Relaxed structures from a DFT study of these cases:
- the reaction [C2H5S]* + MoO2Cl2 → Cl* + [C2H5S]MoO2Cl at a full inhibitor layer of ethanethiol (bound by EtSH + OH* → C2H5S* + H2O; 4.5 per nm²), less one molecule per cell, on amorphous Al2O3 with 7.2 OH per nm²
- MoO2Cl2 adsorbed on a full inhibitor layer of ethanethiol (bound by EtSH + OH* → C2H5S* + H2O; 4.5 per nm²), less one molecule per cell, on amorphous Al2O3 with 7.2 OH per nm²
- the reaction O-H* + MoO2Cl2 → O-MoO2Cl* + HCl at a full inhibitor layer of ethanethiol (bound by EtSH + OH* → C2H5S* + H2O; 4.5 per nm²), less one molecule per cell, on amorphous Al2O3 with 7.2 OH per nm²
- the reaction O-H* + MoO2Cl2 → O-MoO2Cl* + HCl at a full inhibitor layer of ethanethiol (bound by EtSH + OH* → C2H5S* + H2O; 4.5 per nm²) on amorphous Al2O3 with 7.2 OH per nm²
- the reaction [C2H5S]* + MoO2Cl2 → Cl* + [C2H5S]MoO2Cl at a full inhibitor layer of ethanethiol (bound by EtSH + OH* → C2H5S* + H2O; 4.5 per nm²) on amorphous Al2O3 with 7.2 OH per nm²
- MoO2Cl2 adsorbed on a full inhibitor layer of ethanethiol (bound by EtSH + OH* → C2H5S* + H2O; 4.5 per nm²) on amorphous Al2O3 with 7.2 OH per nm²

They can include metastable forms and reference structures, such as a clean host or a free molecule. Learned potentials proposed many of the starting structures, and made any amorphous part.

A slab (Al36C8Cl2H30MoO59S4), relaxed in r2SCAN+rVV10 with the first 52 atoms held:
140
Lattice="10.3634 0 0 -0.0736 10.699 0 0 0 27.5" pbc="T T F"
H 0.559 4.656 6
H 9.607 0.713 6.199
H 5.632 10.403 6.731
O 0.467 5.129 6.829
O 9.748 10.666 6.761
H 9.216 6.821 7.071
O 5.081 10.394 7.52
H 5.85 3.325 7.611
H 1.074 0.032 7.696
O 8.667 6.339 7.703
O 9.895 2.857 7.856
O 7.309 9.059 7.923
O 7.394 1.112 8.008
O 5.21 2.731 8.013
O 2.407 3.369 8.13
Al 9.449 4.684 8.081
Al 1.776 5.05 8.104
O 2.843 6.349 8.106
Al 8.641 10.293 8.097
O 1.708 0.529 8.281
Al 1.059 2.227 8.485
Al 5.694 1.061 8.626
O 7.882 4.029 8.639
O 9.609 8.793 8.656
Al 8.473 2.212 8.85
Al 5.698 9.097 8.78
Al 8.071 7.672 8.858
O 3.776 9.044 9.201
Al 3.864 3.176 9.336
O 0.419 4.942 9.326
O 9.387 0.712 9.424
Al 3.141 7.388 9.432
O 4.031 1.361 9.509
O 6.329 7.542 9.528
Al 2.936 10.63 9.5
O 5.972 10.427 9.972
Al 6.879 4.149 10.114
O 0.801 2.328 10.245
O 5.134 4.168 10.174
Al 10.305 8.272 10.16
O 1.593 7.613 10.329
O 9.011 7.104 10.36
O 7.605 2.534 10.503
O 2.728 4.054 10.619
Al 0.226 0.58 10.739
O 4.096 6.629 10.674
Al 0.954 4.024 10.781
O 1.936 10.629 10.955
O 7.274 5.504 11.122
Al 5.875 6.843 11.183
O 9.971 9.604 11.252
Al 4.009 4.947 11.604
Al 8.893 5.904 11.682
Al 5.884 10.138 11.65
O 10.034 4.496 11.921
Al 8.061 1.867 12.085
Al 1.978 7.25 12.067
O 9.756 1.293 12.246
O 6.397 8.491 12.167
O 6.843 0.676 12.538
O 2.458 5.641 12.562
O 5.239 5.971 12.635
O 4.431 10.55 12.63
O 4.547 3.584 12.743
O 0.308 7.438 12.702
Al 2.581 10.404 12.68
Al 10.072 9.098 12.901
O 2.803 8.525 13.005
O 7.736 3.196 13.2
O 2.341 1.402 13.352
O 8.577 5.905 13.424
O 0.915 10.158 13.543
Al 0.434 1.158 13.746
Al 3.53 2.609 13.821
Al 6.068 3.479 13.755
Al 9.461 4.308 13.799
Al 7.013 8.54 13.905
O 8.784 8.558 13.948
Al 5.589 0.435 14.003
Al 2.164 5.322 14.292
Al 5.147 6.213 14.347
O 0.241 2.877 14.35
Al 9.715 6.925 14.418
O 5.162 2.049 14.501
O 0.441 5.475 14.533
H 1.175 3.24 14.631
O 2.588 3.721 14.749
O 6.793 10.14 14.735
Al 2.923 8.225 14.773
O 3.428 6.508 14.888
O 6.023 7.56 14.878
O 9.545 0.802 15.035
O 6.069 4.8 14.958
O 8.674 3.991 15.468
S 3.999 9.991 15.705
Al 8.12 10.656 15.794
Al 9.353 2.422 15.946
Al 7.528 5.209 15.942
O 8.594 6.641 15.887
S 0.917 8.196 15.879
H 1.827 0.173 16.043
H 3.08 1.433 16.101
C 2.812 0.428 16.432
O 7.766 1.573 16.465
H 8.446 7.428 16.474
H 1.749 6.119 16.85
H 7.175 1.802 17.207
C 1.14 6.946 17.218
O 0.09 2.527 17.27
H 0.138 6.561 17.407
H 6.138 8.57 17.442
S 8.452 9.257 17.499
C 2.845 0.366 17.942
H 10.297 1.938 18.009
Cl 6.859 5.199 17.994
C 6.708 9.213 18.114
H 6.289 10.22 18.055
H 3.856 0.519 18.32
H 2.201 1.154 18.336
H 2.766 7.905 18.282
H 2.411 10.107 18.308
O 6.121 2.101 18.538
S 3.609 4.273 18.51
C 1.746 7.559 18.46
H 1.141 8.395 18.814
H 1.298 4.458 18.912
H 1.782 6.812 19.254
H 1.906 2.932 19.533
C 2.087 4.005 19.514
C 6.668 8.705 19.543
Mo 5.198 3.04 19.623
H 7.102 7.707 19.614
H 5.632 8.65 19.885
H 7.215 9.371 20.212
O 4.235 1.984 20.506
C 2.169 4.584 20.913
H 2.475 5.63 20.903
Cl 6.407 4.156 21.189
H 1.189 4.52 21.391
H 2.878 4.028 21.526

A slab (Al36C6ClH25O57S3), relaxed in r2SCAN+rVV10 with the first 52 atoms held:
128
Lattice="10.3634 0 0 -0.0736 10.699 0 0 0 27.5" pbc="T T F"
H 0.559 4.656 6
H 9.607 0.713 6.199
H 5.632 10.403 6.731
O 0.467 5.129 6.829
O 9.748 10.666 6.761
H 9.216 6.821 7.071
O 5.081 10.394 7.52
H 5.85 3.325 7.611
H 1.074 0.032 7.696
O 8.667 6.339 7.703
O 9.895 2.857 7.856
O 7.309 9.059 7.923
O 7.394 1.112 8.008
O 5.21 2.731 8.013
O 2.407 3.369 8.13
Al 9.449 4.684 8.081
Al 1.776 5.05 8.104
O 2.843 6.349 8.106
Al 8.641 10.293 8.097
O 1.708 0.529 8.281
Al 1.059 2.227 8.485
Al 5.694 1.061 8.626
O 7.882 4.029 8.639
O 9.609 8.793 8.656
Al 8.473 2.212 8.85
Al 5.698 9.097 8.78
Al 8.071 7.672 8.858
O 3.776 9.044 9.201
Al 3.864 3.176 9.336
O 0.419 4.942 9.326
O 9.387 0.712 9.424
Al 3.141 7.388 9.432
O 4.031 1.361 9.509
O 6.329 7.542 9.528
Al 2.936 10.63 9.5
O 5.972 10.427 9.972
Al 6.879 4.149 10.114
O 0.801 2.328 10.245
O 5.134 4.168 10.174
Al 10.305 8.272 10.16
O 1.593 7.613 10.329
O 9.011 7.104 10.36
O 7.605 2.534 10.503
O 2.728 4.054 10.619
Al 0.226 0.58 10.739
O 4.096 6.629 10.674
Al 0.954 4.024 10.781
O 1.936 10.629 10.955
O 7.274 5.504 11.122
Al 5.875 6.843 11.183
O 9.971 9.604 11.252
Al 4.009 4.947 11.604
Al 8.894 5.909 11.684
Al 5.883 10.138 11.651
O 10.032 4.499 11.916
Al 8.057 1.867 12.084
Al 1.974 7.247 12.068
O 9.749 1.284 12.245
O 6.405 8.494 12.166
O 6.841 0.677 12.539
O 2.458 5.64 12.563
O 5.24 5.973 12.637
O 4.433 10.547 12.639
O 4.548 3.585 12.744
O 0.304 7.432 12.7
Al 2.582 10.401 12.68
Al 10.07 9.089 12.901
O 2.801 8.524 13.003
O 7.736 3.199 13.194
O 2.349 1.399 13.352
O 8.579 5.904 13.425
O 0.911 10.157 13.537
Al 0.433 1.153 13.738
Al 3.535 2.61 13.825
Al 6.071 3.492 13.751
Al 9.462 4.305 13.787
Al 7.012 8.552 13.908
Al 5.592 0.44 14.008
O 8.783 8.554 13.958
O 0.25 2.878 14.3
Al 2.166 5.323 14.295
Al 5.154 6.221 14.349
Al 9.701 6.915 14.439
O 5.169 2.057 14.505
O 0.443 5.475 14.54
H 1.177 3.238 14.598
O 6.809 10.158 14.742
O 2.592 3.721 14.753
Al 2.923 8.226 14.77
O 3.428 6.508 14.893
O 5.997 7.591 14.873
O 6.084 4.812 14.955
O 9.562 0.81 15.058
O 8.695 3.972 15.457
S 4 9.987 15.714
H 2.385 1.039 15.764
Al 8.135 10.655 15.81
Al 9.393 2.422 15.945
O 8.576 6.607 15.913
S 0.905 8.218 15.862
Al 7.535 5.153 15.986
C 2.845 0.405 16.521
O 7.784 1.585 16.488
H 8.434 7.398 16.496
H 1.304 6.049 16.873
H 1.987 10.473 16.935
H 4.309 1.87 17.153
H 7.253 1.854 17.24
O 0.173 2.447 17.223
C 1.166 7.057 17.267
H 6.111 8.567 17.313
S 8.427 9.237 17.499
C 3.523 1.246 17.582
H 3.272 7.442 17.646
H 0.257 3.211 17.792
H 0.216 7.075 17.802
H 2.773 1.901 18.028
Cl 6.903 4.853 18.005
C 6.667 9.142 18.055
H 6.249 10.151 18.07
C 2.311 7.483 18.163
H 3.956 0.619 18.363
H 2.163 8.497 18.538
H 2.371 6.81 19.021
H 6.995 7.497 19.416
C 6.587 8.509 19.43
H 5.543 8.446 19.748
H 7.138 9.095 20.167
